Relaxed point defects in Zr4N3 (C2/m)

Each is one defect in a periodic cell, named by the atoms that it adds and removes. Nearby atoms may have rearranged, and its site needn't be the most stable one. Unless it was free, the lattice is the bulk crystal's, which may come from another functional.

One interstitial Na atom (N30NaZr40), relaxed in r2SCAN with the lattice free:
71
Lattice="-4.3699 -8.2065 -5.5024 10.8701 0 -0.0264 -21.7402 -16.4131 0.0529" pbc="T T T"
N -9.907 -19.79 -5.467
N -15.243 -18.061 -5.47
N -4.373 -14.78 -5.496
N -9.907 -13.051 -5.467
N -4.418 -11.5 -5.471
N -15.288 -21.341 -5.445
Zr -0.48 -11.502 -4.873
Zr -16.784 -22.98 -4.815
Zr -22.22 -21.34 -4.82
Zr -16.776 -19.65 -4.795
Zr -11.325 -18.059 -4.828
Zr -11.325 -14.782 -4.828
Zr -5.906 -13.191 -4.822
Zr -5.914 -9.861 -4.842
Zr -0.471 -8.214 -4.824
Zr -16.445 -16.421 -4.265
N -18.231 -18.018 -4.184
N -7.361 -14.823 -4.21
N -1.935 -9.845 -4.169
N 3.464 -8.214 -4.169
N -1.935 -6.583 -4.169
N -18.244 -21.356 -4.118
N -12.803 -19.729 -4.119
N -12.741 -16.421 -4.099
N -1.933 -13.112 -4.146
N -7.374 -11.486 -4.144
Zr -3.382 -8.214 -3.564
Zr -8.736 -16.421 -3.51
Zr -8.796 -13.117 -3.455
Zr -3.346 -11.459 -3.457
Zr -8.831 -9.793 -3.461
Zr 2.039 -6.635 -3.487
Zr -14.217 -21.382 -3.431
Zr -19.666 -19.724 -3.429
Zr -14.145 -18.071 -3.439
Zr -14.145 -14.77 -3.439
N 0.517 -8.214 -2.754
Zr -0.929 -9.903 -2.103
Zr -0.929 -6.525 -2.103
Zr 4.3 -4.906 -2.065
Zr -17.434 -18.066 -1.959
Zr -11.939 -16.421 -1.983
Zr -6.564 -14.775 -1.985
Zr -11.954 -13.127 -1.977
Zr -6.57 -11.522 -2.038
Zr -6.475 -8.214 -2.002
Zr -1.083 -3.301 -2.003
N 2.921 -6.586 -1.37
N 2.892 -3.282 -1.358
N -13.375 -18.057 -1.319
N -18.848 -16.421 -1.313
N -13.375 -14.784 -1.319
N -7.978 -13.146 -1.332
N -13.343 -11.512 -1.31
N -7.949 -9.842 -1.344
N -2.473 -4.916 -1.336
Zr -14.856 -16.421 -0.685
Zr -9.431 -14.781 -0.651
Zr -4.176 -10.105 -0.654
Na -2.64 -8.214 -0.71
Zr -4.176 -6.323 -0.654
Zr 6.893 -3.27 -0.671
Zr 1.44 -1.646 -0.678
Zr -14.848 -13.158 -0.618
Zr -9.406 -11.52 -0.605
Zr -9.428 -8.214 -0.643
Zr 1.464 -4.908 -0.631
N -16.347 -14.809 0.019
N -5.434 -8.214 -0.011
N 5.393 -1.619 -0.034
N 10.831 -0.007 -0.029
